Relaxed structures from a DFT study of an O vacancy holding one H in amorphous In-Ga-Zn oxide (In:Ga:Zn = 1:1:2)

They can include metastable forms and reference structures, such as a clean host or a free molecule. Learned potentials proposed many of the starting structures, and made any amorphous part.

A periodic cell (Ga18HIn18O89Zn36, charge +1), relaxed in r2SCAN:
162
Lattice="12.7258 0 0 0 12.7258 0 0 0 12.7258" pbc="T T T"
In 6.574 6.007 0.019
In 3.489 2.209 0.111
Zn 10.797 7.3 0.134
O 4.343 4.083 0.21
Ga 0.676 8.859 0.218
O 12.521 1.099 0.405
O 9.908 2.478 0.399
O 9.994 12.248 0.525
Zn 0.747 5.561 0.573
O 7.614 7.801 0.568
O 12.363 10.357 0.739
O 2.322 8.485 0.824
Ga 8.3 3.156 1.028
O 12.584 7.356 0.964
O 7.043 1.789 1.144
In 1.006 12.165 1.072
O 12.234 4.299 1.341
O 2.342 1.098 1.437
Zn 3.621 9.719 1.489
Zn 8.423 11.534 1.458
Zn 10.762 1.017 1.587
O 2.544 5.557 1.553
O 9.499 9.766 1.629
Zn 0.362 2.498 1.882
O 5.636 9.744 1.851
O 5.622 5.889 1.954
Ga 8.781 8.085 2.007
Ga 4.202 4.686 2.066
O 10.254 6.926 2.119
Zn 10.667 4.962 2.358
Zn 2.395 7.276 2.397
O 2.455 10.989 2.449
O 8.912 4.07 2.522
In 11.161 10.659 2.535
O 4.444 2.807 2.595
Zn 3.268 0.025 2.751
Zn 6.022 1.587 2.824
O 5.111 12.639 2.755
Zn 12.046 7.482 2.872
In 5.736 7.755 2.883
O 11.58 1.898 3.047
O 0.085 12.014 2.962
O 3.747 8.324 3.237
Ga 5.879 11.052 3.189
O 7.638 11.551 3.208
O 1.522 3.02 3.333
O 7.726 7.93 3.467
O 10.25 12.277 3.491
O 12.012 9.183 3.771
O 1.013 6.915 3.892
Ga 3.249 2.984 3.981
O 3.49 4.866 3.974
Ga 8.071 3.763 4.105
In 1.044 4.835 4.119
In 1.104 10.538 4.091
O 7.211 2.117 4.202
O 11.571 4.844 4.175
Zn 11.91 0.349 4.384
Zn 10.991 2.956 4.524
Ga 8.89 11.658 4.518
H 2.651 12.598 4.529
O 5.389 10.347 4.769
O 7.071 5.034 4.889
O 5.577 7.383 5.068
Zn 4.422 5.848 5.348
In 4.02 8.824 5.317
O 9.264 3.092 5.419
In 7.687 6.986 5.368
O 1.949 9.308 5.489
O 9.372 10.188 5.501
O 12.366 11.155 5.553
O 3.28 2.294 5.655
Zn 10.971 5.825 5.704
Ga 1.343 7.518 5.724
O 9.759 7.274 5.817
Ga 8.005 1.72 5.892
O 11.93 1.771 5.866
In 11.207 9.191 5.854
O 8.689 0.019 6.032
Ga 3.091 0.482 5.975
O 1.269 4.535 6.151
O 2.988 7.051 6.412
O 12.371 7.409 6.416
Zn 5.742 11.116 6.496
O 4.774 0.011 6.551
Zn 6.474 4.086 6.575
O 4.774 4.84 6.922
Zn 10.607 1.125 7.04
O 6.649 2.206 7.012
Zn 12.715 3.285 6.964
O 4.455 9.691 7.248
In 2.97 3.782 7.263
O 11.091 4.554 7.323
Zn 0.235 11.729 7.283
O 1.98 12.677 7.328
O 7.489 7.484 7.437
In 9.122 10.983 7.455
O 7.989 4.862 7.58
O 7.078 10.456 7.738
Zn 9.352 7.689 7.774
Ga 5.42 1.127 7.867
Zn 6.116 8.738 7.876
O 11.106 12.211 7.879
O 9.211 2.021 7.962
Ga 9.455 3.872 8.04
O 10.411 9.353 7.972
Zn 11.955 6.232 8.133
O 4.02 2.149 8.445
O 1.26 2.866 8.393
Zn 3.443 6.692 8.353
In 2.857 10.252 8.361
O 0.84 10.354 8.545
In 6.738 5.896 8.926
O 5.253 7.354 8.976
O 3.197 4.906 9.137
O 0.794 6.098 9.06
O 6.312 0.206 9.159
In 2.3 1.099 9.191
Zn 8.057 1.066 9.214
O 10.466 6.965 9.229
O 8.851 11.905 9.387
O 2.915 8.44 9.599
Zn 6.949 11.15 9.642
O 3.315 11.851 9.725
Ga 10.671 12.253 9.661
O 9.36 4.108 9.895
Zn 11.04 8.898 9.904
Zn 4.363 3.529 9.965
O 6.113 4.195 9.973
In 1.341 4.295 10.077
O 0.612 0.334 10.18
Zn 1.357 7.396 10.335
Ga 9.608 5.837 10.47
In 0.729 10.933 10.533
O 10.737 1.061 10.617
O 7.893 6.592 10.623
O 11.333 10.84 10.597
In 4.704 8.48 10.728
Zn 7.68 3.499 10.791
O 6.689 9.543 10.759
O 2.805 2.582 10.874
O 0.332 8.844 11.114
O 7.72 1.539 11.17
O 12.573 3.291 11.183
Ga 12.43 1.485 11.287
Zn 8.145 8.388 11.42
Ga 3.714 11.758 11.518
O 1.649 5.82 11.605
O 10.048 8.697 11.672
Zn 9.399 0.927 11.971
O 10.58 5.655 11.975
O 4.881 6.895 11.997
O 4.382 10.138 12.092
O 1.979 11.439 12.131
O 4.687 0.533 12.17
Zn 3.4 5.748 12.35
Ga 6.532 0.73 12.406
Zn 11.158 3.871 12.374
Zn 10.57 10.48 12.412
O 7.734 4.369 12.54
Zn 6.238 10.152 12.721
O 7.221 11.784 12.685

A periodic cell (Ga18HIn18O89Zn36, charge +1), relaxed in HSE06:
162
Lattice="12.7258 0 0 0 12.7258 0 0 0 12.7258" pbc="T T T"
In 3.475 2.189 0.07
In 6.585 6.019 0.066
Zn 10.803 7.304 0.129
O 4.323 4.042 0.235
Ga 0.689 8.878 0.229
O 12.536 1.105 0.407
O 9.898 2.49 0.384
O 9.989 12.253 0.516
Zn 0.761 5.58 0.574
O 7.638 7.786 0.579
O 12.37 10.374 0.748
O 2.316 8.499 0.863
Ga 8.296 3.16 1.025
O 12.589 7.373 0.956
O 7.039 1.798 1.138
In 1.019 12.18 1.081
O 12.223 4.32 1.321
O 2.369 1.094 1.42
O 2.558 5.563 1.544
Zn 8.434 11.529 1.466
Zn 10.769 1.027 1.554
Zn 3.617 9.707 1.552
O 9.511 9.767 1.649
Zn 0.333 2.536 1.884
O 5.633 9.743 1.865
O 5.601 5.895 1.963
Ga 8.789 8.091 2.022
Ga 4.192 4.671 2.074
O 10.259 6.936 2.116
Zn 10.659 4.972 2.355
Zn 2.402 7.265 2.413
O 8.903 4.07 2.521
In 11.175 10.66 2.534
O 2.448 11.003 2.467
O 4.45 2.822 2.645
Zn 3.286 0.026 2.742
Zn 6.013 1.594 2.817
O 5.123 12.631 2.788
Zn 12.053 7.498 2.862
In 5.736 7.748 2.903
O 11.553 1.915 3.031
O 0.092 12.021 2.966
O 3.761 8.312 3.248
Ga 5.893 11.045 3.205
O 7.65 11.535 3.223
O 1.513 3.042 3.325
O 7.72 7.912 3.468
O 10.263 12.261 3.49
O 12.018 9.194 3.763
O 1.007 6.901 3.894
Ga 3.231 3.003 3.993
O 3.459 4.88 3.973
Ga 8.064 3.764 4.102
In 1.03 4.833 4.141
In 1.1 10.553 4.098
O 7.214 2.119 4.187
O 11.566 4.844 4.172
Zn 11.911 0.383 4.349
Zn 10.975 2.963 4.526
Ga 8.908 11.656 4.52
H 2.62 12.583 4.551
O 5.392 10.334 4.776
O 7.08 5.034 4.896
O 5.574 7.381 5.075
Zn 4.399 5.854 5.349
In 4.021 8.824 5.319
O 9.247 3.087 5.413
In 7.684 6.976 5.366
O 1.963 9.299 5.446
O 9.391 10.198 5.51
O 12.382 11.107 5.575
O 3.254 2.295 5.652
Zn 10.962 5.82 5.703
Ga 1.341 7.533 5.709
O 9.754 7.271 5.798
Ga 7.99 1.717 5.868
O 11.905 1.768 5.856
In 11.221 9.205 5.852
O 8.709 0.032 6.023
Ga 3.071 0.491 5.984
O 1.256 4.519 6.154
O 2.978 7.063 6.411
O 12.373 7.423 6.407
Zn 5.716 11.114 6.504
O 4.748 0.007 6.557
Zn 6.46 4.086 6.587
O 4.742 4.813 6.897
Zn 10.571 1.099 7.015
O 6.641 2.192 6.991
Zn 12.704 3.268 6.97
O 1.94 0.019 7.327
In 2.949 3.77 7.259
O 11.079 4.557 7.321
O 4.446 9.677 7.254
Zn 0.251 11.722 7.292
O 7.497 7.474 7.422
In 9.121 10.976 7.452
O 7.976 4.854 7.592
Zn 9.363 7.687 7.746
O 7.082 10.453 7.725
Ga 5.413 1.124 7.857
Zn 6.126 8.726 7.856
O 11.11 12.208 7.875
O 9.214 2.025 7.973
Ga 9.446 3.869 8.043
O 10.405 9.359 7.961
Zn 11.961 6.234 8.126
Zn 3.475 6.679 8.344
O 4.012 2.139 8.434
O 1.253 2.872 8.401
In 2.888 10.202 8.425
O 0.885 10.361 8.562
In 6.766 5.902 8.945
O 5.28 7.347 8.978
O 6.312 0.198 9.135
O 3.18 4.899 9.116
O 0.763 6.091 9.101
In 2.29 1.104 9.182
Zn 8.052 1.058 9.209
O 10.468 6.974 9.215
O 8.859 11.899 9.372
O 2.951 8.405 9.618
Zn 6.957 11.141 9.625
Ga 10.676 12.249 9.649
O 3.313 11.84 9.724
Zn 4.362 3.532 9.923
O 9.352 4.123 9.893
O 6.116 4.195 9.945
Zn 11.016 8.909 9.892
In 1.338 4.295 10.073
O 0.628 0.334 10.193
Zn 1.367 7.387 10.357
Ga 9.62 5.848 10.455
In 0.732 10.942 10.539
O 10.749 1.04 10.622
O 7.915 6.603 10.611
O 11.345 10.841 10.582
In 4.737 8.453 10.739
Zn 7.669 3.515 10.8
O 6.692 9.543 10.769
O 2.806 2.575 10.855
O 0.375 8.864 11.131
O 7.708 1.541 11.166
O 12.579 3.282 11.174
Ga 12.437 1.481 11.287
Zn 8.149 8.386 11.434
Ga 3.707 11.747 11.515
O 1.672 5.8 11.605
O 10.054 8.713 11.672
Zn 9.395 0.94 11.959
O 10.576 5.665 11.964
O 4.909 6.861 11.983
O 4.376 10.125 12.062
O 1.974 11.452 12.136
O 4.689 0.521 12.161
Ga 6.53 0.734 12.409
Zn 11.164 3.883 12.352
Zn 3.421 5.721 12.358
Zn 10.592 10.493 12.407
O 7.707 4.374 12.553
Zn 6.206 10.183 12.724
O 7.21 11.793 12.713

A periodic cell (Ga18HIn18O89Zn36, charge -1), relaxed in r2SCAN:
162
Lattice="12.7258 0 0 0 12.7258 0 0 0 12.7258" pbc="T T T"
In 3.571 2.285 0.038
Zn 6.25 10.13 0.005
In 6.533 5.969 0.062
Zn 10.801 7.245 0.141
O 4.411 4.154 0.204
Ga 0.675 8.828 0.265
O 9.93 2.467 0.4
O 12.495 1.022 0.468
O 9.968 12.246 0.509
Zn 0.764 5.529 0.604
O 7.626 7.759 0.589
O 2.332 8.477 0.848
O 12.385 10.323 0.812
Ga 8.331 3.16 1.012
O 12.587 7.315 1
O 7.1 1.79 1.119
In 1.074 12.131 1.145
O 2.38 1.128 1.218
O 12.233 4.264 1.336
Zn 3.625 9.727 1.528
Zn 8.478 11.469 1.495
Zn 10.75 0.929 1.62
O 2.562 5.543 1.593
O 9.591 9.731 1.661
O 5.681 9.666 1.845
Zn 0.331 2.456 1.865
O 5.615 5.866 2.005
Ga 8.813 8.063 2.024
Ga 4.195 4.649 2.141
O 10.218 6.822 2.066
O 5.361 12.557 2.305
Zn 10.679 4.892 2.376
Zn 2.367 7.282 2.422
O 2.63 11.145 2.415
Zn 3.507 0.165 2.489
O 4.521 2.819 2.549
O 8.905 4.04 2.536
In 11.338 10.518 2.705
Zn 6.059 1.559 2.782
Zn 12.009 7.345 2.91
In 5.758 7.738 2.901
O 0.174 11.962 3.049
O 11.537 1.863 3.066
Ga 5.906 11.031 3.126
O 3.766 8.297 3.219
O 7.684 11.451 3.244
O 1.529 2.951 3.268
O 7.752 7.886 3.489
O 10.295 12.171 3.487
H 3.5 0.944 3.899
Ga 3.24 2.644 3.943
O 1.016 6.827 3.878
O 11.697 8.913 3.889
O 3.469 4.685 4.034
Ga 8.045 3.725 4.106
O 7.222 2.057 4.193
In 1.161 4.746 4.15
O 11.61 4.805 4.174
Zn 11.897 0.315 4.398
Zn 10.989 2.942 4.55
In 1.598 11.206 4.489
Ga 8.937 11.591 4.542
O 5.32 10.392 4.71
O 7.024 4.99 4.873
O 5.552 7.368 5.091
Zn 4.368 5.818 5.324
In 3.965 8.826 5.287
O 9.242 3.084 5.426
In 7.668 6.93 5.39
O 1.896 9.297 5.362
O 9.333 10.14 5.575
O 12.313 11.128 5.609
Zn 11.009 5.812 5.682
Ga 1.295 7.553 5.651
O 3.014 2.195 5.753
Ga 2.879 0.304 5.947
Ga 8.002 1.694 5.905
O 11.889 1.738 5.894
O 9.716 7.173 5.877
In 11.227 9.198 5.909
O 8.741 0.011 6.028
O 1.192 4.535 6.198
O 2.942 7.044 6.367
O 12.36 7.374 6.437
Zn 5.666 11.119 6.464
O 4.643 12.704 6.545
Zn 6.414 4.054 6.566
O 4.725 4.814 6.91
Zn 10.559 1.063 7.047
O 6.586 2.163 6.958
Zn 12.677 3.244 6.997
In 2.913 3.735 7.24
O 4.392 9.686 7.229
O 11.061 4.521 7.329
Zn 0.168 11.677 7.361
O 7.459 7.485 7.454
In 9.08 10.951 7.496
O 1.939 12.576 7.529
O 7.933 4.834 7.564
O 7.015 10.457 7.715
Ga 5.339 1.095 7.817
Zn 9.338 7.662 7.783
Zn 6.058 8.731 7.844
O 9.148 2 7.941
Ga 9.415 3.856 8.013
O 10.381 9.334 8.027
O 11.056 12.187 7.952
Zn 11.945 6.207 8.115
Zn 3.416 6.696 8.3
O 1.21 2.842 8.439
In 2.819 10.349 8.362
O 4.01 2.158 8.468
O 0.787 10.277 8.607
In 6.729 5.91 8.924
O 5.214 7.344 8.966
O 6.278 0.187 9.095
O 3.148 4.921 9.092
O 0.718 6.08 9.143
Zn 8.006 1.047 9.214
In 2.293 1.105 9.247
O 10.454 6.937 9.226
O 8.799 11.88 9.42
O 2.892 8.47 9.6
Zn 6.882 11.137 9.631
Ga 10.617 12.211 9.731
O 3.359 11.855 9.777
Zn 4.354 3.574 9.9
O 9.319 4.085 9.872
Zn 11.018 8.869 9.943
O 6.103 4.224 9.989
In 1.329 4.285 10.1
O 0.636 0.299 10.272
Zn 1.363 7.396 10.349
Ga 9.598 5.809 10.458
O 10.733 1.046 10.638
O 7.896 6.585 10.606
In 0.7 10.894 10.585
In 4.679 8.49 10.72
O 6.676 9.519 10.746
O 11.301 10.815 10.671
O 2.811 2.645 10.846
Zn 7.651 3.475 10.797
O 7.695 1.512 11.166
O 12.603 3.236 11.238
O 0.308 8.806 11.167
Ga 12.423 1.432 11.355
Zn 8.129 8.359 11.444
O 1.666 5.812 11.636
Ga 3.703 11.749 11.573
O 10.038 8.653 11.7
O 10.616 5.621 11.928
Zn 9.375 0.922 11.985
O 4.888 6.931 12.021
O 4.716 0.545 12.123
O 4.397 10.131 12.118
O 1.973 11.362 12.166
Zn 11.166 3.848 12.373
Zn 3.407 5.788 12.404
Ga 6.546 0.665 12.457
O 7.76 4.381 12.532
Zn 10.575 10.424 12.522
O 7.277 11.73 12.683

A periodic cell (Ga18HIn18O89Zn36, charge -1), relaxed in HSE06:
162
Lattice="12.7258 0 0 0 12.7258 0 0 0 12.7258" pbc="T T T"
Zn 6.219 10.154 0.008
In 6.551 5.992 0.11
Zn 10.806 7.246 0.133
O 4.373 4.092 0.25
Ga 0.685 8.846 0.278
O 9.919 2.48 0.386
O 12.512 1.028 0.469
O 9.962 12.252 0.5
Zn 0.779 5.547 0.609
O 7.647 7.755 0.594
O 12.39 10.335 0.823
O 2.326 8.494 0.886
Ga 8.323 3.162 1.011
O 12.589 7.329 0.992
O 7.095 1.794 1.115
O 2.398 1.131 1.216
In 1.089 12.144 1.157
O 12.224 4.282 1.317
Zn 8.486 11.467 1.5
Zn 10.758 0.942 1.59
O 2.57 5.551 1.59
Zn 3.615 9.722 1.591
O 9.599 9.733 1.669
Zn 0.308 2.488 1.873
O 5.673 9.664 1.857
O 5.587 5.878 2.005
Ga 8.82 8.071 2.035
O 10.22 6.832 2.059
Ga 4.183 4.634 2.159
O 5.365 12.554 2.342
Zn 10.671 4.902 2.372
Zn 2.373 7.275 2.437
O 2.624 11.164 2.429
Zn 3.516 0.175 2.502
O 8.897 4.038 2.534
O 4.552 2.844 2.647
In 11.346 10.524 2.705
Zn 6.061 1.563 2.789
Zn 12.01 7.362 2.901
In 5.755 7.735 2.919
O 11.519 1.872 3.055
Ga 5.917 11.025 3.139
O 0.179 11.96 3.053
O 3.777 8.288 3.232
O 1.522 2.975 3.266
O 7.694 11.437 3.254
O 7.744 7.868 3.483
O 10.305 12.161 3.49
H 3.465 0.949 3.919
O 1.006 6.821 3.881
O 11.679 8.922 3.882
Ga 3.222 2.658 3.959
O 3.428 4.712 4.037
Ga 8.046 3.719 4.106
O 7.252 2.046 4.186
In 1.152 4.751 4.167
O 11.605 4.805 4.168
Zn 11.903 0.338 4.371
In 1.593 11.211 4.502
Ga 8.947 11.593 4.543
Zn 10.984 2.946 4.551
O 5.325 10.379 4.716
O 7.036 4.985 4.876
O 5.549 7.366 5.094
Zn 4.344 5.826 5.33
In 3.967 8.828 5.288
O 1.909 9.292 5.316
O 9.238 3.086 5.427
In 7.664 6.917 5.383
Ga 1.292 7.568 5.638
O 9.348 10.152 5.58
O 12.332 11.091 5.626
Zn 11 5.8 5.683
O 2.997 2.199 5.755
Ga 8.003 1.695 5.9
O 11.874 1.737 5.889
O 9.706 7.158 5.854
In 11.234 9.21 5.9
O 8.75 0.015 6.024
Ga 2.868 0.311 5.959
O 1.181 4.528 6.201
O 2.932 7.062 6.368
O 12.361 7.39 6.431
Zn 5.647 11.117 6.469
O 4.634 12.707 6.542
Zn 6.402 4.054 6.568
O 6.582 2.156 6.94
O 4.698 4.793 6.892
Zn 10.543 1.046 7.037
Zn 12.67 3.237 7.001
In 2.895 3.728 7.235
O 4.386 9.675 7.232
O 11.052 4.525 7.331
O 7.465 7.471 7.436
Zn 0.185 11.671 7.368
In 9.078 10.946 7.489
O 1.915 12.624 7.527
O 7.92 4.826 7.573
O 7.02 10.451 7.704
Ga 5.337 1.095 7.805
Zn 9.346 7.659 7.752
Zn 6.07 8.719 7.823
O 9.146 2.003 7.94
Ga 9.407 3.856 8.011
O 10.37 9.339 8.014
O 11.065 12.185 7.95
Zn 11.957 6.216 8.107
Zn 3.442 6.689 8.295
O 1.204 2.849 8.442
In 2.845 10.296 8.412
O 4.003 2.146 8.456
O 0.827 10.285 8.625
In 6.752 5.915 8.935
O 5.24 7.339 8.965
O 6.279 0.18 9.074
O 3.129 4.917 9.07
Zn 8.002 1.039 9.21
In 2.281 1.109 9.232
O 0.686 6.073 9.187
O 10.456 6.946 9.208
O 8.81 11.875 9.403
O 2.925 8.434 9.611
Zn 6.892 11.128 9.614
Ga 10.624 12.205 9.721
O 3.345 11.837 9.773
Zn 4.353 3.579 9.852
O 9.311 4.097 9.865
Zn 10.994 8.88 9.928
O 6.103 4.223 9.96
In 1.326 4.284 10.096
O 0.651 0.302 10.286
Ga 9.611 5.818 10.437
Zn 1.373 7.385 10.374
O 10.743 1.027 10.641
O 7.918 6.594 10.588
In 0.706 10.904 10.592
In 4.708 8.459 10.728
O 11.314 10.814 10.659
O 2.811 2.637 10.818
Zn 7.64 3.495 10.806
O 6.679 9.517 10.752
O 7.684 1.517 11.162
O 12.607 3.227 11.226
O 0.351 8.827 11.183
Ga 12.428 1.429 11.357
Zn 8.135 8.356 11.446
O 1.692 5.789 11.637
Ga 3.697 11.732 11.564
O 10.045 8.666 11.695
O 10.604 5.628 11.918
Zn 9.373 0.935 11.973
O 4.914 6.883 11.996
O 4.715 0.527 12.114
O 4.392 10.113 12.083
O 1.97 11.379 12.172
Zn 11.174 3.858 12.354
Zn 3.43 5.748 12.417
Ga 6.543 0.67 12.458
O 7.724 4.385 12.548
Zn 10.592 10.432 12.521
In 3.543 2.252 12.713
O 7.263 11.738 12.705

A periodic cell (Ga18In18O90Zn36), relaxed in r2SCAN:
162
Lattice="12.7258 0 0 0 12.7258 0 0 0 12.7258" pbc="T T T"
In 6.564 5.986 0.034
In 3.5 2.219 0.122
Zn 10.807 7.273 0.136
O 4.362 4.091 0.231
Ga 0.687 8.825 0.212
O 12.501 1.052 0.391
O 9.921 2.461 0.411
O 9.991 12.23 0.51
Zn 0.755 5.537 0.588
O 7.621 7.778 0.565
O 2.355 8.413 0.746
O 12.366 10.31 0.722
Ga 8.314 3.145 1.028
O 12.593 7.331 0.98
In 1.026 12.132 1.044
O 7.044 1.797 1.149
O 12.255 4.259 1.346
O 2.299 1.142 1.403
Zn 3.62 9.71 1.406
Zn 8.445 11.519 1.473
Zn 10.785 0.966 1.603
O 2.549 5.544 1.575
O 9.516 9.749 1.636
O 5.65 9.719 1.833
Zn 0.42 2.431 1.891
O 5.617 5.884 1.969
Ga 8.791 8.066 2.004
Ga 4.201 4.672 2.1
O 10.248 6.887 2.1
O 2.45 10.974 2.279
Zn 10.69 4.929 2.359
Zn 2.389 7.288 2.386
O 8.92 4.057 2.527
O 4.44 2.793 2.619
In 11.208 10.599 2.572
O 5.109 12.623 2.602
Zn 3.242 0.044 2.767
Zn 6.015 1.558 2.826
Zn 12.033 7.468 2.885
In 5.736 7.761 2.882
O 0.053 11.99 2.905
O 11.601 1.877 3.052
Ga 5.855 11.064 3.146
O 3.746 8.325 3.223
O 7.623 11.551 3.207
O 1.527 3.016 3.366
O 7.731 7.907 3.462
O 10.245 12.25 3.469
O 11.94 9.12 3.819
O 1.021 6.904 3.881
Ga 3.247 2.944 4.017
O 3.497 4.843 4
Ga 8.069 3.749 4.103
In 1.066 4.834 4.137
O 7.202 2.104 4.205
O 11.584 4.831 4.178
In 1.292 10.806 4.165
Zn 11.933 0.323 4.378
Zn 11.006 2.939 4.524
Ga 8.889 11.65 4.508
O 2.457 12.532 4.52
O 5.389 10.359 4.739
O 7.065 5.021 4.883
O 5.572 7.394 5.072
In 4.006 8.845 5.296
O 9.266 3.08 5.41
Zn 4.404 5.865 5.359
In 7.681 6.974 5.367
O 1.939 9.332 5.456
O 9.357 10.183 5.504
O 12.354 11.196 5.543
O 3.326 2.306 5.709
Zn 10.973 5.821 5.694
Ga 1.33 7.564 5.687
O 9.746 7.249 5.821
In 11.222 9.215 5.843
Ga 8.003 1.714 5.896
O 11.932 1.771 5.879
O 8.693 0.016 6.026
Ga 3.075 0.493 6.053
O 1.274 4.525 6.169
O 2.97 7.067 6.396
O 12.372 7.409 6.413
Zn 5.735 11.12 6.471
O 4.777 0.009 6.6
Zn 6.464 4.085 6.57
O 4.785 4.875 6.945
Zn 10.604 1.11 7.034
O 6.647 2.209 7.013
Zn 12.723 3.273 6.973
O 4.447 9.696 7.232
In 2.981 3.79 7.279
O 11.094 4.549 7.32
Zn 0.236 11.737 7.284
O 7.486 7.487 7.437
O 1.995 12.647 7.429
In 9.116 10.974 7.452
O 7.986 4.857 7.575
O 7.067 10.461 7.732
Zn 9.358 7.683 7.762
Ga 5.43 1.13 7.895
Zn 6.106 8.741 7.859
O 11.1 12.201 7.884
O 9.209 2.016 7.956
Ga 9.457 3.869 8.03
O 10.414 9.348 7.965
Zn 11.97 6.239 8.11
Zn 3.443 6.709 8.334
In 2.864 10.313 8.35
O 1.27 2.863 8.408
O 4.037 2.163 8.477
O 0.837 10.337 8.536
In 6.739 5.9 8.919
O 5.251 7.36 8.971
O 3.197 4.925 9.143
O 0.781 6.087 9.079
O 6.333 0.217 9.183
In 2.314 1.107 9.234
Zn 8.079 1.065 9.233
O 10.474 6.957 9.217
O 8.848 11.891 9.386
O 2.916 8.465 9.593
Zn 6.944 11.148 9.64
O 3.389 11.873 9.721
Ga 10.666 12.234 9.665
O 9.36 4.099 9.886
Zn 11.045 8.873 9.908
Zn 4.366 3.551 9.978
O 6.118 4.212 9.993
In 1.341 4.29 10.088
O 0.609 0.316 10.181
Zn 1.378 7.388 10.332
Ga 9.623 5.827 10.461
In 0.711 10.903 10.523
O 10.725 1.052 10.605
O 7.91 6.583 10.607
O 11.321 10.819 10.6
In 4.701 8.48 10.724
Zn 7.687 3.5 10.796
O 6.696 9.535 10.758
O 2.81 2.602 10.886
O 0.319 8.813 11.105
O 7.73 1.542 11.186
O 12.574 3.267 11.18
Ga 12.421 1.461 11.287
Zn 8.147 8.368 11.421
Ga 3.729 11.761 11.518
O 1.657 5.808 11.617
O 10.05 8.669 11.676
Zn 9.407 0.914 11.983
O 10.61 5.633 11.956
O 4.889 6.892 11.993
O 4.397 10.139 12.091
O 1.985 11.424 12.081
O 4.694 0.545 12.16
Ga 6.536 0.725 12.422
Zn 11.175 3.849 12.388
Zn 3.402 5.764 12.385
Zn 10.576 10.45 12.434
O 7.755 4.371 12.546
Zn 6.258 10.146 12.718
O 7.232 11.781 12.692

A periodic cell (Ga18HIn18O89Zn36, charge +1), relaxed in r2SCAN:
162
Lattice="12.7258 0 0 0 12.7258 0 0 0 12.7258" pbc="T T T"
In 6.54 5.997 0.039
In 3.5 2.215 0.186
O 4.342 4.111 0.233
Zn 10.803 7.325 0.164
Ga 0.676 8.857 0.209
O 12.595 1.103 0.319
O 9.92 2.482 0.343
O 10.023 12.239 0.509
Zn 0.753 5.582 0.587
O 7.642 7.764 0.573
O 12.363 10.347 0.691
O 2.329 8.53 0.821
Ga 8.328 3.159 1.016
O 12.591 7.379 1.007
O 7.057 1.808 1.135
In 1.118 12.213 1.065
O 12.261 4.283 1.309
Zn 3.646 9.784 1.436
Zn 8.438 11.548 1.45
Zn 10.861 1.05 1.45
O 2.347 1.163 1.561
O 2.54 5.59 1.576
O 9.483 9.767 1.661
O 5.667 9.751 1.829
Zn 0.485 2.509 1.869
O 5.604 5.931 1.978
Ga 8.776 8.077 2.024
Ga 4.193 4.718 2.101
O 10.284 6.96 2.178
Zn 10.71 4.977 2.336
Zn 2.401 7.318 2.391
O 2.524 11.059 2.427
O 8.949 4.064 2.515
In 11.165 10.668 2.488
O 4.449 2.86 2.615
O 5.04 12.633 2.612
Zn 5.974 1.562 2.781
Zn 12.061 7.555 2.921
In 5.719 7.808 2.884
O 0.075 11.964 2.851
O 11.612 1.931 2.953
Ga 5.856 11.104 3.144
Zn 3.207 0.088 3.175
O 3.723 8.392 3.235
O 7.633 11.596 3.196
O 1.515 3.047 3.415
O 7.721 7.923 3.487
O 10.298 12.263 3.535
O 1.003 6.965 3.904
O 11.989 9.283 3.918
Ga 3.259 2.978 4.023
O 3.474 4.89 4.009
In 1.195 10.558 3.996
Ga 8.062 3.736 4.07
Zn 11.95 0.464 4.226
O 7.178 2.098 4.159
O 11.591 4.842 4.16
In 1.08 4.88 4.171
Zn 10.992 2.963 4.463
Ga 8.897 11.662 4.495
O 5.418 10.342 4.721
O 7.063 4.987 4.89
O 5.535 7.391 5.051
In 3.993 8.861 5.305
O 9.257 3.045 5.369
Zn 4.394 5.857 5.394
In 7.609 6.945 5.358
O 1.89 9.349 5.492
O 9.419 10.186 5.474
O 0.247 11.908 5.467
H 1.004 12.518 5.556
Ga 3.226 0.447 5.725
O 3.386 2.353 5.721
Ga 1.316 7.556 5.743
Ga 7.971 1.686 5.823
O 11.923 1.865 5.846
Zn 10.912 5.631 5.755
In 10.953 8.824 5.823
O 9.688 7.095 5.85
O 8.688 0.002 6.022
O 1.302 4.572 6.201
O 2.969 7.097 6.422
O 12.345 7.323 6.422
Zn 5.787 11.118 6.448
O 4.893 0.045 6.478
Zn 6.515 4.08 6.595
Zn 10.599 1.131 6.963
O 6.716 2.212 7.035
Zn 0.048 3.268 6.963
O 4.854 4.918 6.994
O 4.466 9.72 7.209
In 3.038 3.796 7.293
O 2.173 12.632 7.276
O 11.1 4.513 7.39
O 7.425 7.446 7.416
In 9.126 10.934 7.438
Zn 0.296 11.853 7.474
O 8.023 4.854 7.647
O 7.09 10.421 7.716
Ga 5.445 1.128 7.846
O 11.118 12.185 7.798
Zn 9.252 7.545 7.882
Zn 6.082 8.733 7.87
O 10.34 9.241 7.931
O 9.28 1.995 8.015
Ga 9.469 3.834 8.128
Zn 11.974 6.183 8.166
In 2.891 10.379 8.301
O 1.319 2.859 8.396
Zn 3.405 6.728 8.372
O 4.101 2.181 8.494
O 0.865 10.363 8.534
In 6.658 5.869 8.923
O 0.846 6.117 9.046
O 5.223 7.376 8.994
O 6.333 0.186 9.136
In 2.38 1.101 9.154
Zn 8.065 1.05 9.19
O 3.231 4.92 9.168
O 10.476 6.917 9.261
O 8.873 11.879 9.346
O 2.911 8.529 9.592
Zn 6.954 11.137 9.618
Ga 10.685 12.24 9.6
O 3.398 11.896 9.712
Zn 11.025 8.856 9.896
Zn 4.365 3.517 10.041
O 9.384 4.077 9.975
O 6.103 4.212 10.049
O 0.621 0.308 10.051
In 1.374 4.299 10.081
Zn 1.393 7.418 10.324
Ga 9.584 5.821 10.525
O 11.34 10.807 10.52
In 0.739 10.906 10.535
O 10.768 1.014 10.596
O 7.887 6.605 10.582
In 4.686 8.512 10.736
Zn 7.677 3.492 10.818
O 6.691 9.55 10.764
O 2.804 2.573 10.921
O 12.558 3.286 11.097
O 0.33 8.829 11.106
O 7.73 1.532 11.151
Ga 12.479 1.473 11.201
Zn 8.136 8.375 11.431
Ga 3.751 11.802 11.508
O 1.647 5.841 11.612
O 10.047 8.704 11.679
Zn 9.409 0.916 11.931
O 10.57 5.667 12.028
O 4.87 6.927 12.012
O 4.391 10.178 12.104
O 2.001 11.496 12.084
O 4.705 0.575 12.161
Zn 11.193 3.869 12.337
Ga 6.545 0.745 12.404
Zn 3.399 5.76 12.361
Zn 10.6 10.497 12.361
O 7.744 4.392 12.555
Zn 6.259 10.179 12.707
O 7.25 11.802 12.669
